Relaxed structures from a DFT study of these cases:
- tetrakis(dimethylamido)hafnium adsorbed on a full inhibitor layer of acetylacetone (enol) (bound by Hacac → C5H7O2* + ½ H2; 2.7 per nm²) on bare Cu(111)
- the reaction [C5H7O2]* + Hf(NMe2)4 → NMe2* + [C5H7O2]Hf(NMe2)3* (Hf(NMe2)4 = tetrakis(dimethylamido)hafnium) at a full inhibitor layer of acetylacetone (enol) (bound by Hacac → C5H7O2* + ½ H2; 2.7 per nm²) on bare Cu(111)
- tetrakis(dimethylamido)hafnium adsorbed on a full inhibitor layer of acetylacetone (enol) (bound by Hacac → C5H7O2* + ½ H2; 2.7 per nm²), less one molecule per cell, on bare Cu(111)
- the reaction [C5H7O2]* + Hf(NMe2)4 → NMe2* + [C5H7O2]Hf(NMe2)3* (Hf(NMe2)4 = tetrakis(dimethylamido)hafnium) at a full inhibitor layer of acetylacetone (enol) (bound by Hacac → C5H7O2* + ½ H2; 2.7 per nm²), less one molecule per cell, on bare Cu(111)
- the reaction Hf(NMe2)4 → Hf(NMe2)3* + NMe2* (Hf(NMe2)4 = tetrakis(dimethylamido)hafnium) at a full inhibitor layer of acetylacetone (enol) (bound by Hacac → C5H7O2* + ½ H2; 2.7 per nm²), less one molecule per cell, on bare Cu(111)
- the reaction Hf(NMe2)4 → C8H23HfN4* + H* (by C-H scission; Hf(NMe2)4 = tetrakis(dimethylamido)hafnium) at a full inhibitor layer of acetylacetone (enol) (bound by Hacac → C5H7O2* + ½ H2; 2.7 per nm²), less one molecule per cell, on bare Cu(111)

They can include metastable forms and reference structures, such as a clean host or a free molecule. Learned potentials proposed many of the starting structures, and made any amorphous part.

A slab (C28Cu108H52HfN4O8), relaxed in r2SCAN+rVV10 with the first 54 atoms held:
201
Lattice="13.0813 0 0 -6.5407 11.3288 0 0 0 30" pbc="T T F"
Cu 2.907 0 6
Cu 7.267 0 6
Cu 11.628 0 6
Cu 0.727 1.259 6
Cu 5.087 1.259 6
Cu 9.448 1.259 6
Cu -1.454 2.518 6
Cu 2.907 2.518 6
Cu 7.267 2.518 6
Cu 0.727 3.776 6
Cu 5.087 3.776 6
Cu 9.448 3.776 6
Cu -1.454 5.035 6
Cu 2.907 5.035 6
Cu 7.267 5.035 6
Cu -3.634 6.294 6
Cu 0.727 6.294 6
Cu 5.087 6.294 6
Cu -1.454 7.553 6
Cu 2.907 7.553 6
Cu 7.267 7.553 6
Cu -3.634 8.811 6
Cu 0.727 8.811 6
Cu 5.087 8.811 6
Cu -5.814 10.07 6
Cu -1.453 10.07 6
Cu 2.907 10.07 6
Cu 1.454 0 8.056
Cu 5.814 0 8.056
Cu 10.174 0 8.056
Cu -0.727 1.259 8.056
Cu 3.634 1.259 8.056
Cu 7.994 1.259 8.056
Cu 1.454 2.518 8.056
Cu 5.814 2.518 8.056
Cu 10.174 2.518 8.056
Cu -0.727 3.776 8.056
Cu 3.634 3.776 8.056
Cu 7.994 3.776 8.056
Cu -2.907 5.035 8.056
Cu 1.454 5.035 8.056
Cu 5.814 5.035 8.056
Cu -0.727 6.294 8.056
Cu 3.634 6.294 8.056
Cu 7.994 6.294 8.056
Cu -2.907 7.553 8.056
Cu 1.454 7.553 8.056
Cu 5.814 7.553 8.056
Cu -5.087 8.811 8.056
Cu -0.727 8.811 8.056
Cu 3.634 8.811 8.056
Cu -2.907 10.07 8.056
Cu 1.454 10.07 8.056
Cu 5.814 10.07 8.056
Cu 2.181 1.221 10.114
Cu 6.531 1.249 10.081
Cu 10.897 1.223 10.116
Cu -0.003 2.524 10.108
Cu 4.354 2.516 10.094
Cu 8.71 2.499 10.078
Cu 2.147 3.761 10.111
Cu 6.53 3.761 10.099
Cu 10.893 3.772 10.093
Cu -0.007 5.015 10.13
Cu 4.356 5.013 10.078
Cu 8.709 5.021 10.07
Cu -2.175 6.281 10.097
Cu 2.172 6.291 10.12
Cu 6.547 6.291 10.11
Cu -0.005 7.527 10.09
Cu 4.358 7.54 10.094
Cu 8.716 7.553 10.095
Cu -2.187 8.786 10.123
Cu 2.188 8.798 10.091
Cu 6.539 8.799 10.117
Cu -4.36 10.067 10.119
Cu -0.01 10.064 10.063
Cu 4.359 10.057 10.127
Cu -2.207 11.318 10.112
Cu 2.176 11.307 10.102
Cu 6.517 11.309 10.12
Cu 7.239 0.001 12.115
Cu 0.716 1.268 12.09
Cu 5.102 1.256 12.102
Cu 9.404 1.259 12.127
Cu 2.914 2.505 12.091
Cu 7.258 2.496 12.134
Cu 11.59 2.496 12.094
Cu 9.406 3.748 12.102
Cu -1.52 4.965 12.139
Cu 2.923 5.008 12.101
Cu 7.269 4.992 12.132
Cu 5.094 6.233 12.103
Cu 9.419 6.239 12.073
Cu 0.767 6.284 12.14
Cu 2.882 7.489 12.146
Cu -3.569 8.786 12.137
Cu 0.699 8.83 12.063
Cu 5.113 8.767 12.118
Cu -5.836 10.115 12.115
Cu -1.431 10.069 12.109
Cu 2.842 10.11 12.134
Cu 2.915 0.007 12.25
Cu 11.592 0.007 12.242
Cu 0.718 3.753 12.245
Cu 5.089 3.758 12.159
Cu 7.244 7.468 12.164
Cu -1.468 7.567 12.155
O -0.746 6.28 13.64
O -5.088 8.82 13.582
O 3.596 8.767 13.614
H 5.008 4.119 14.037
O 0.759 3.883 14.245
O 5.349 10.94 14.209
O -3.504 11.205 14.25
H 10.582 3.931 14.595
H 11.041 2.208 14.71
H 9.228 0.715 14.922
H 5.221 2.556 14.903
C -0.799 6.355 14.943
H 6.072 7.697 14.863
H 1.333 8.217 14.888
C 3.353 8.832 14.897
C 7.876 8.781 14.887
H 0.979 10.472 14.858
H 3.686 3.47 15.01
C 4.788 3.548 15.019
H 2.472 6.901 15.05
H -1.28 8.426 15.027
H -0.68 11.076 15.045
C 10.543 3.035 15.222
H 7.487 6.702 15.16
H -2.657 7.35 15.153
C 8.609 1.449 15.424
C 0.547 4.288 15.412
H 4.626 6.103 15.376
C 7.028 7.671 15.396
C 2.272 7.925 15.376
C 4.997 10.657 15.383
C -3.782 10.799 15.405
C -1.617 7.484 15.475
C 0.3 11 15.527
C 9.124 2.741 15.596
C -4.594 9.677 15.734
C 4.025 9.684 15.746
C -0.169 5.461 15.78
C 7.335 1.049 15.858
H -0.085 0.697 16.125
H 11.086 3.274 16.142
O 8.471 3.714 16.085
N 5.31 4.257 16.116
H 3.887 1.106 16.228
H 1.701 2.647 16.155
C 4.585 5.487 16.295
C 12.161 0.113 16.505
O 6.55 1.776 16.536
C 1.063 3.438 16.545
H 3.513 5.312 16.497
H 6.85 7.719 16.468
H 2.139 7.951 16.457
H 0.172 10.429 16.452
C 3.336 0.233 16.569
H -1.591 7.552 16.562
H -0.276 5.639 16.844
H -4.752 9.509 16.792
H 3.777 9.621 16.799
H 11.408 0.789 16.927
H 0.221 2.989 17.083
H 9.413 5.576 17.062
H 4.994 6.081 17.116
H -2.522 10.922 17.137
H 2.546 0.534 17.262
H 1.618 4.037 17.269
H 5.953 10.786 17.312
H 8.831 7.191 17.506
Hf 6.846 3.712 17.554
H 3.774 3.098 17.766
C 8.911 6.145 17.845
N 7.615 5.58 18.144
H 10.218 2 18.467
H 9.846 3.738 18.521
H 8.395 0.39 18.704
N 8.18 2.49 18.729
H -3.521 6.164 18.738
H 6.808 7.451 18.727
C 4 3.134 18.832
C 9.571 2.768 18.937
N 5.384 3.479 19.038
H 6.766 0.997 19.086
C 6.936 6.42 19.107
C 7.831 1.19 19.224
H 3.752 2.151 19.268
H 3.319 3.863 19.307
H 5.95 6.023 19.349
H 9.838 2.772 20.008
H 7.505 6.509 20.047
H 8.064 1.081 20.297
C 5.689 3.509 20.451
H 6.735 3.776 20.614
H 5.516 2.53 20.928
H 5.057 4.236 20.987

A slab (C28Cu108H52HfN4O8), relaxed in r2SCAN+rVV10 with the first 54 atoms held:
201
Lattice="13.0813 0 0 -6.5407 11.3288 0 0 0 30" pbc="T T F"
Cu 2.907 0 6
Cu 7.267 0 6
Cu 11.628 0 6
Cu 0.727 1.259 6
Cu 5.087 1.259 6
Cu 9.448 1.259 6
Cu -1.454 2.518 6
Cu 2.907 2.518 6
Cu 7.267 2.518 6
Cu 0.727 3.776 6
Cu 5.087 3.776 6
Cu 9.448 3.776 6
Cu -1.454 5.035 6
Cu 2.907 5.035 6
Cu 7.267 5.035 6
Cu -3.634 6.294 6
Cu 0.727 6.294 6
Cu 5.087 6.294 6
Cu -1.454 7.553 6
Cu 2.907 7.553 6
Cu 7.267 7.553 6
Cu -3.634 8.811 6
Cu 0.727 8.811 6
Cu 5.087 8.811 6
Cu -5.814 10.07 6
Cu -1.453 10.07 6
Cu 2.907 10.07 6
Cu 1.454 0 8.056
Cu 5.814 0 8.056
Cu 10.174 0 8.056
Cu -0.727 1.259 8.056
Cu 3.634 1.259 8.056
Cu 7.994 1.259 8.056
Cu 1.454 2.518 8.056
Cu 5.814 2.518 8.056
Cu 10.174 2.518 8.056
Cu -0.727 3.776 8.056
Cu 3.634 3.776 8.056
Cu 7.994 3.776 8.056
Cu -2.907 5.035 8.056
Cu 1.454 5.035 8.056
Cu 5.814 5.035 8.056
Cu -0.727 6.294 8.056
Cu 3.634 6.294 8.056
Cu 7.994 6.294 8.056
Cu -2.907 7.553 8.056
Cu 1.454 7.553 8.056
Cu 5.814 7.553 8.056
Cu -5.087 8.811 8.056
Cu -0.727 8.811 8.056
Cu 3.634 8.811 8.056
Cu -2.907 10.07 8.056
Cu 1.454 10.07 8.056
Cu 5.814 10.07 8.056
Cu 2.188 1.229 10.11
Cu 10.896 1.231 10.091
Cu 6.534 1.251 10.088
Cu -0.007 2.518 10.086
Cu 4.35 2.505 10.08
Cu 8.708 2.507 10.08
Cu -2.18 3.789 10.112
Cu 2.149 3.761 10.106
Cu 6.537 3.759 10.09
Cu -0.019 5.016 10.119
Cu 4.359 5.019 10.083
Cu 8.71 5.027 10.076
Cu -2.174 6.274 10.129
Cu 2.194 6.291 10.103
Cu 6.544 6.297 10.11
Cu -0.02 7.539 10.088
Cu 4.36 7.551 10.147
Cu 8.712 7.554 10.104
Cu -2.194 8.787 10.119
Cu 2.18 8.783 10.091
Cu 4.361 10.045 10.112
Cu -4.367 10.065 10.125
Cu -0.008 10.064 10.068
Cu -2.204 11.316 10.115
Cu 2.168 11.318 10.069
Cu 6.533 11.304 10.103
Cu 6.522 8.801 10.151
Cu 9.411 1.248 12.107
Cu 0.721 1.277 12.073
Cu 5.1 1.258 12.109
Cu 2.921 2.518 12.117
Cu 11.582 2.477 12.076
Cu 5.089 3.73 12.11
Cu 9.412 3.745 12.094
Cu 2.913 5.002 12.111
Cu 7.257 4.981 12.129
Cu 5.097 6.222 12.119
Cu 9.397 6.235 12.083
Cu 0.745 6.298 12.065
Cu -3.571 8.799 12.137
Cu 0.699 8.818 12.096
Cu -5.816 10.121 12.135
Cu -1.428 10.072 12.11
Cu 2.831 10.101 12.061
Cu 0.706 11.324 12.112
Cu 2.922 0.012 12.242
Cu 11.596 0.025 12.15
Cu 7.258 2.494 12.162
Cu 0.759 3.747 12.187
Cu -1.472 5.017 12.239
Cu 2.852 7.506 12.197
Cu 7.228 7.473 12.175
Cu -1.434 7.57 12.175
Cu 5.032 8.789 12.233
O 8.001 8.755 13.61
O -0.342 4.152 13.892
O -1.878 6.492 13.89
O 3.617 8.225 13.925
O 5.467 10.261 13.881
O -3.73 11.274 14.238
H 5.093 5.725 14.398
H 10.309 2.759 14.58
H 5.334 3.99 14.69
H 9.934 4.5 14.681
H 3.703 4.706 14.74
H 1.027 8.705 14.679
H 12.114 1.307 14.849
H 5.222 0.315 14.871
H 8.53 1.264 14.866
H 6.041 7.628 14.942
C 7.811 8.764 14.906
C 3.114 8.874 14.907
C 4.851 10.644 14.944
H 0.337 10.999 14.886
C 4.763 4.859 15.033
C 0.002 4.56 15.056
C -1.365 6.644 15.057
H -1.636 8.749 15.124
C 9.885 3.543 15.209
H 1.892 3.603 15.172
H 7.497 6.671 15.168
C 7.927 1.995 15.392
C 7.02 7.622 15.435
C 1.79 8.416 15.419
C -4.074 10.931 15.396
C 6.143 0.239 15.458
H 1.767 7.328 15.473
C 3.73 10 15.471
C 11.931 0.541 15.61
C 8.479 3.261 15.622
C -0.492 5.727 15.65
C -4.796 9.756 15.74
C 6.638 1.612 15.805
C 0.992 3.709 15.786
C -1.757 7.887 15.79
H 0.582 2.704 15.904
H -2.822 7.836 16.036
H 12.899 0.289 16.053
H 10.496 3.65 16.112
H 3.409 1.377 16.172
O 7.872 4.218 16.2
H 3.262 10.444 16.34
H 11.268 0.931 16.383
N 4.932 5.077 16.424
H 1.532 8.858 16.38
H -0.642 11.035 16.382
C 2.84 0.521 16.531
O 5.854 2.35 16.473
H 4.293 7.1 16.49
H 6.879 7.651 16.514
H -0.142 5.958 16.648
H 3.006 5.901 16.669
H -1.187 8.035 16.706
H 1.26 4.109 16.762
H -5.014 9.629 16.794
C 4.061 6.111 16.918
H 1.944 0.869 17.052
H -3.103 11.316 17.275
H 9.013 5.835 17.499
Hf 6.33 4.105 17.745
H 3.293 3.456 17.781
H 4.137 6.193 18.005
H 8.515 7.418 18.129
H 9.62 2.053 18.274
C 8.549 6.336 18.35
H 7.713 0.558 18.453
H 9.391 3.793 18.559
N 7.233 5.806 18.606
N 7.639 2.655 18.681
C 3.483 3.342 18.85
H 6.128 1.232 18.906
C 9.053 2.801 18.864
C 7.204 1.339 19.052
H 3.265 2.294 19.122
N 4.845 3.7 19.154
H 9.211 6.227 19.226
H 6.47 7.64 19.332
H 2.757 3.963 19.403
C 6.58 6.585 19.635
H 9.355 2.652 19.914
H 5.588 6.189 19.856
H 7.431 1.111 20.107
C 5.12 3.532 20.563
H 7.159 6.588 20.573
H 6.153 3.801 20.789
H 4.969 2.49 20.891
H 4.457 4.157 21.183

A slab (C28Cu108H52HfN4O8, net moment 0.6 μB), relaxed in r2SCAN+rVV10 with the first 54 atoms held:
201
Lattice="13.0813 0 0 -6.5407 11.3288 0 0 0 30" pbc="T T F"
Cu 2.907 0 6
Cu 7.267 0 6
Cu 11.628 0 6
Cu 0.727 1.259 6
Cu 5.087 1.259 6
Cu 9.448 1.259 6
Cu -1.454 2.518 6
Cu 2.907 2.518 6
Cu 7.267 2.518 6
Cu 0.727 3.776 6
Cu 5.087 3.776 6
Cu 9.448 3.776 6
Cu -1.454 5.035 6
Cu 2.907 5.035 6
Cu 7.267 5.035 6
Cu -3.634 6.294 6
Cu 0.727 6.294 6
Cu 5.087 6.294 6
Cu -1.454 7.553 6
Cu 2.907 7.553 6
Cu 7.267 7.553 6
Cu -3.634 8.811 6
Cu 0.727 8.811 6
Cu 5.087 8.811 6
Cu -5.814 10.07 6
Cu -1.453 10.07 6
Cu 2.907 10.07 6
Cu 1.454 0 8.056
Cu 5.814 0 8.056
Cu 10.174 0 8.056
Cu -0.727 1.259 8.056
Cu 3.634 1.259 8.056
Cu 7.994 1.259 8.056
Cu 1.454 2.518 8.056
Cu 5.814 2.518 8.056
Cu 10.174 2.518 8.056
Cu -0.727 3.776 8.056
Cu 3.634 3.776 8.056
Cu 7.994 3.776 8.056
Cu -2.907 5.035 8.056
Cu 1.454 5.035 8.056
Cu 5.814 5.035 8.056
Cu -0.727 6.294 8.056
Cu 3.634 6.294 8.056
Cu 7.994 6.294 8.056
Cu -2.907 7.553 8.056
Cu 1.454 7.553 8.056
Cu 5.814 7.553 8.056
Cu -5.087 8.811 8.056
Cu -0.727 8.811 8.056
Cu 3.634 8.811 8.056
Cu -2.907 10.07 8.056
Cu 1.454 10.07 8.056
Cu 5.814 10.07 8.056
Cu 2.18 1.222 10.114
Cu 10.897 1.225 10.115
Cu 6.531 1.25 10.08
Cu -0.004 2.526 10.109
Cu 4.353 2.516 10.092
Cu 8.709 2.501 10.077
Cu 2.147 3.762 10.111
Cu 6.531 3.763 10.099
Cu 10.893 3.774 10.094
Cu -0.007 5.016 10.13
Cu 4.355 5.015 10.076
Cu 8.709 5.023 10.07
Cu -2.175 6.283 10.097
Cu 2.171 6.293 10.12
Cu 6.547 6.292 10.11
Cu -0.005 7.528 10.09
Cu 4.357 7.542 10.094
Cu 8.715 7.554 10.095
Cu -2.187 8.788 10.123
Cu 2.188 8.8 10.091
Cu 6.538 8.8 10.117
Cu -4.36 10.068 10.119
Cu -0.01 10.065 10.064
Cu 4.358 10.059 10.127
Cu -2.207 11.319 10.113
Cu 2.175 11.308 10.101
Cu 6.517 11.311 10.12
Cu 7.238 0.003 12.116
Cu 0.716 1.27 12.091
Cu 5.102 1.258 12.103
Cu 9.404 1.261 12.125
Cu 2.914 2.508 12.092
Cu 7.257 2.498 12.135
Cu 11.589 2.498 12.094
Cu 9.406 3.75 12.103
Cu -1.52 4.966 12.139
Cu 2.922 5.01 12.1
Cu 7.268 4.993 12.134
Cu 5.093 6.235 12.102
Cu 9.418 6.241 12.073
Cu 0.766 6.285 12.14
Cu 2.882 7.492 12.147
Cu -3.57 8.788 12.137
Cu 0.698 8.832 12.064
Cu 5.112 8.769 12.118
Cu -5.837 10.116 12.115
Cu -1.431 10.071 12.109
Cu 2.841 10.113 12.134
Cu 11.592 0.009 12.243
Cu 0.718 3.755 12.246
Cu 5.087 3.759 12.153
Cu 7.243 7.469 12.164
Cu -1.468 7.569 12.156
Cu 2.914 0.009 12.252
O -0.748 6.284 13.643
O -5.091 8.819 13.584
O 3.597 8.77 13.619
H 4.975 4.14 14.069
O 0.752 3.884 14.248
O 5.349 10.949 14.213
O -3.507 11.207 14.256
H 10.557 3.937 14.608
H 11.024 2.218 14.729
H 9.207 0.731 14.94
H 5.224 2.579 14.92
C -0.802 6.358 14.945
H 6.068 7.697 14.864
H 1.327 8.232 14.885
C 3.349 8.842 14.899
C 7.872 8.78 14.888
H 0.96 10.49 14.888
C 4.777 3.564 15.041
H -1.292 8.428 15.028
H 3.678 3.464 15.053
H 2.461 6.914 15.062
H -0.697 11.103 15.071
C 10.531 3.045 15.244
H 7.483 6.701 15.159
H -2.663 7.346 15.159
C 0.545 4.292 15.415
H 4.615 6.121 15.4
C 7.024 7.67 15.397
C 2.262 7.942 15.38
C 4.995 10.665 15.386
C -3.79 10.8 15.409
C 8.598 1.461 15.458
C -1.623 7.484 15.479
C 9.119 2.748 15.638
C 0.282 11.021 15.555
C -4.601 9.677 15.736
C 4.022 9.694 15.748
C -0.17 5.465 15.784
C 7.324 1.064 15.894
H -0.082 0.7 16.13
O 8.474 3.717 16.148
N 5.301 4.276 16.144
H 3.888 1.1 16.238
H 1.703 2.653 16.156
H 11.087 3.295 16.153
C 4.574 5.507 16.32
C 12.159 0.121 16.509
C 1.063 3.442 16.548
H 3.503 5.329 16.525
H 6.847 7.717 16.469
H 2.125 7.977 16.46
H 0.146 10.447 16.478
C 3.322 0.236 16.576
O 6.543 1.793 16.577
H -1.595 7.554 16.565
H -0.275 5.644 16.847
H -4.76 9.508 16.794
H 3.772 9.633 16.8
H 11.409 0.802 16.925
H 0.224 2.99 17.085
H 9.399 5.581 17.119
H 4.982 6.105 17.138
H -2.556 10.92 17.161
H 2.523 0.555 17.252
H 1.617 4.042 17.272
H 5.945 10.794 17.319
Hf 6.81 3.739 17.561
H 8.813 7.198 17.552
H 3.772 3.077 17.819
C 8.889 6.153 17.896
N 7.59 5.59 18.183
H 10.213 1.989 18.527
H 9.846 3.73 18.551
H 8.383 0.392 18.789
N 8.178 2.487 18.764
H -3.552 6.175 18.795
H 6.78 7.464 18.75
C 4.012 3.11 18.882
C 9.567 2.766 18.979
H 6.751 1.013 19.136
N 5.388 3.492 19.076
C 6.903 6.436 19.136
C 7.815 1.202 19.284
H 3.794 2.115 19.31
H 3.318 3.816 19.373
H 5.914 6.04 19.371
H 9.823 2.782 20.052
H 7.464 6.528 20.08
H 8.036 1.116 20.361
C 5.706 3.532 20.485
H 6.745 3.83 20.638
H 5.566 2.551 20.968
H 5.059 4.243 21.025

A slab (C20Cu108H28O8), relaxed in r2SCAN+rVV10 with the first 54 atoms held:
164
Lattice="13.0813 0 0 -6.5407 11.3288 0 0 0 25" pbc="T T F"
Cu 2.907 0 6
Cu 7.267 0 6
Cu 11.628 0 6
Cu 0.727 1.259 6
Cu 5.087 1.259 6
Cu 9.448 1.259 6
Cu -1.454 2.518 6
Cu 2.907 2.518 6
Cu 7.267 2.518 6
Cu 0.727 3.776 6
Cu 5.087 3.776 6
Cu 9.448 3.776 6
Cu -1.454 5.035 6
Cu 2.907 5.035 6
Cu 7.267 5.035 6
Cu -3.634 6.294 6
Cu 0.727 6.294 6
Cu 5.087 6.294 6
Cu -1.454 7.553 6
Cu 2.907 7.553 6
Cu 7.267 7.553 6
Cu -3.634 8.811 6
Cu 0.727 8.811 6
Cu 5.087 8.811 6
Cu -5.814 10.07 6
Cu -1.453 10.07 6
Cu 2.907 10.07 6
Cu 1.454 0 8.056
Cu 5.814 0 8.056
Cu 10.174 0 8.056
Cu -0.727 1.259 8.056
Cu 3.634 1.259 8.056
Cu 7.994 1.259 8.056
Cu 1.454 2.518 8.056
Cu 5.814 2.518 8.056
Cu 10.174 2.518 8.056
Cu -0.727 3.776 8.056
Cu 3.634 3.776 8.056
Cu 7.994 3.776 8.056
Cu -2.907 5.035 8.056
Cu 1.454 5.035 8.056
Cu 5.814 5.035 8.056
Cu -0.727 6.294 8.056
Cu 3.634 6.294 8.056
Cu 7.994 6.294 8.056
Cu -2.907 7.553 8.056
Cu 1.454 7.553 8.056
Cu 5.814 7.553 8.056
Cu -5.087 8.811 8.056
Cu -0.727 8.811 8.056
Cu 3.634 8.811 8.056
Cu -2.907 10.07 8.056
Cu 1.454 10.07 8.056
Cu 5.814 10.07 8.056
Cu 2.174 1.253 10.075
Cu 6.531 1.263 10.095
Cu 10.883 1.257 10.103
Cu -0.025 2.501 10.097
Cu 4.345 2.495 10.076
Cu 8.716 2.495 10.129
Cu 2.179 3.761 10.078
Cu 6.535 3.763 10.094
Cu 10.897 3.773 10.125
Cu -0.003 5.019 10.088
Cu 4.361 5.03 10.1
Cu 8.713 5.027 10.101
Cu 2.167 6.279 10.086
Cu 6.535 6.286 10.135
Cu -0.024 7.526 10.105
Cu 4.361 7.523 10.089
Cu 8.703 7.53 10.136
Cu 2.187 8.814 10.094
Cu 6.546 8.793 10.1
Cu -0.021 10.049 10.084
Cu -4.366 10.058 10.088
Cu 4.333 10.063 10.086
Cu -2.181 11.292 10.107
Cu 2.184 11.323 10.129
Cu 6.544 11.312 10.083
Cu -2.184 6.292 10.156
Cu -2.187 8.782 10.151
Cu 2.891 0.033 12.1
Cu 0.734 1.249 12.123
Cu 5.045 1.25 12.133
Cu 2.887 2.498 12.141
Cu 0.756 3.728 12.106
Cu 5.019 3.73 12.094
Cu 9.495 3.779 12.104
Cu -1.395 4.991 12.15
Cu 2.883 4.995 12.133
Cu 7.209 5.003 12.103
Cu 0.77 6.264 12.114
Cu 2.891 7.515 12.118
Cu -3.645 8.84 12.112
Cu 0.755 8.797 12.054
Cu 5.029 8.806 12.06
Cu 7.231 10.113 12.137
Cu 0.673 11.311 12.076
Cu 5.117 11.286 12.064
Cu 9.446 1.185 12.193
Cu 7.204 2.434 12.158
Cu -1.415 2.498 12.165
Cu 4.998 6.247 12.187
Cu 9.451 6.266 12.158
Cu 7.203 7.535 12.175
Cu -1.434 7.554 12.24
Cu 2.89 10.02 12.218
Cu -1.471 10.102 12.204
O 7.995 3.698 13.605
O -5.07 8.797 13.709
O 10.461 1.973 13.874
O -0.725 6.222 13.945
O 6.262 6.621 13.857
O -1.491 8.934 13.947
O 9.351 6.178 14.122
O 2.682 10.776 14.117
H 1.32 4.912 14.791
H 0.248 10.898 14.79
H -0.184 2.611 14.874
C 8.083 3.59 14.9
C 0.015 6.594 14.917
C -0.655 9.003 14.918
C 11.045 1.589 14.951
H 3.462 8.519 15.016
C 7.792 8.868 14.973
H 8.029 1.486 15.053
H 6.452 2.254 15.132
C 6.193 6.954 15.084
C 3.495 10.641 15.084
C 9.313 5.741 15.292
H -4.972 10.93 15.31
H 4.28 6.112 15.431
C 0.056 7.907 15.413
H -3.524 9.946 15.414
C 7.49 2.345 15.469
C -1.063 2.567 15.532
H -1.513 3.562 15.52
C -0.407 10.364 15.49
H -1.338 10.929 15.548
C 10.872 0.341 15.552
C 0.885 5.554 15.564
C 8.691 4.531 15.706
C 6.928 8.007 15.654
C -4.582 9.976 15.684
C 3.521 9.307 15.774
C 5.255 6.141 15.925
H 5.621 5.111 15.961
H -2.787 7.518 15.959
H 0.276 4.916 16.211
H 1.677 6 16.165
H 0.722 8.091 16.245
H 11.473 0.132 16.428
C -3.092 6.557 16.365
H 2.632 9.217 16.403
H 4.409 9.171 16.39
H -0.744 2.3 16.539
H 0.083 10.331 16.463
H 7.537 2.314 16.557
H -2.198 6.031 16.716
H 6.808 8.173 16.717
H 8.715 4.316 16.767
H -4.7 9.931 16.766
H 5.152 6.524 16.94
H -3.749 6.695 17.225
